Relaxed crystal structures

HoAu2 (I4/mmm), relaxed in PBE:
{"group": "I4/mmm", "cell": {"a": 3.731, "c": 9.032}, "sites": [["Ho", "2a", 0, 0, 0], ["Au", "4e", 0, 0, 0.3353]]}

HoAu3 (Pmmn), relaxed in PBE:
{"group": "Pmmn", "origin": 2, "cell": {"a": 6.14, "b": 5.046, "c": 5.155}, "sites": [["Ho", "2a", 0.25, 0.25, 0.656], ["Au", "2b", 0.25, 0.75, 0.3347], ["Au", "4f", -0.0058, 0.25, 0.1619]]}

HoAu (Cmcm), relaxed in PBE:
{"group": "Cmcm", "cell": {"a": 3.729, "b": 10.912, "c": 4.658}, "sites": [["Ho", "4c", 0, 0.1387, 0.25], ["Au", "4c", 0, 0.4114, 0.25]]}

Ho3Au4 (R-3), relaxed in PBE:
{"group": "R-3", "cell": {"a": 13.426, "c": 6.011}, "sites": [["Ho", "18f", 0.0432, 0.2153, 0.2232], ["Au", "18f", 0.2711, 0.2163, 0.2929], ["Au", "3a", 0, 0, 0], ["Au", "3b", 0, 0, 0.5]]}

HoAu3 (I4/mmm), relaxed in PBE:
{"group": "I4/mmm", "cell": {"a": 4.445, "c": 8.12}, "sites": [["Ho", "2a", 0, 0, 0], ["Au", "2b", 0, 0, 0.5], ["Au", "4d", 0, 0.5, 0.25]]}

HoAu3 (Pmma), relaxed in PBE:
{"group": "Pmma", "cell": {"a": 9.852, "b": 6.365, "c": 5.107}, "sites": [["Ho", "2a", 0, 0, 0], ["Au", "2b", 0, 0.5, 0], ["Au", "4h", 0, 0.2515, 0.5], ["Ho", "2f", 0.25, 0.5, 0.3539], ["Au", "2e", 0.25, 0, 0.3543], ["Au", "4k", 0.25, 0.2464, 0.8546]]}

HoAu4 (I4/m), relaxed in PBE:
{"group": "I4/m", "cell": {"a": 6.772, "c": 4.222}, "sites": [["Ho", "2a", 0, 0, 0], ["Au", "8h", 0.1991, 0.401, 0]]}

HoAu2 (Imma), relaxed in PBE:
{"group": "Imma", "cell": {"a": 4.336, "b": 6.865, "c": 8.787}, "sites": [["Ho", "4e", 0, 0.25, 0.542], ["Au", "8h", 0, 0.0295, 0.1547]]}

HoAu3 (P21/m), relaxed in PBE:
{"group": "P2_1/m", "cell": {"a": 5.122, "b": 6.311, "c": 10.01, "beta": 98.38}, "sites": [["Ho", "2e", 0.2169, 0.25, 0.1257], ["Au", "2e", 0.2102, 0.75, 0.1244], ["Au", "4f", 0.7139, -0.0031, 0.1247], ["Ho", "2e", 0.631, 0.75, 0.3779], ["Au", "2e", 0.6347, 0.25, 0.3721], ["Au", "4f", 0.1335, 0.0025, 0.3747]]}

Ho2Au5 (C2/m), relaxed in PBE:
{"group": "C2/m", "cell": {"a": 9.659, "b": 4.025, "c": 7.382, "beta": 94.74}, "sites": [["Ho", "4i", 0.4165, 0, 0.2741], ["Au", "2a", 0, 0, 0], ["Au", "4i", 0.7033, 0, 0.1355], ["Au", "4i", 0.1372, 0, 0.4315]]}

HoAu3 (C2/m), relaxed in PBE:
{"group": "C2/m", "cell": {"a": 15.311, "b": 6.305, "c": 5.113, "beta": 103.54}, "sites": [["Ho", "2a", 0, 0, 0], ["Au", "2b", 0, 0.5, 0], ["Au", "4h", 0, 0.2566, 0.5], ["Ho", "4i", 0.6697, 0, 0.7788], ["Au", "4i", 0.1647, 0, 0.7682], ["Au", "8j", 0.166, 0.2468, 0.2728]]}
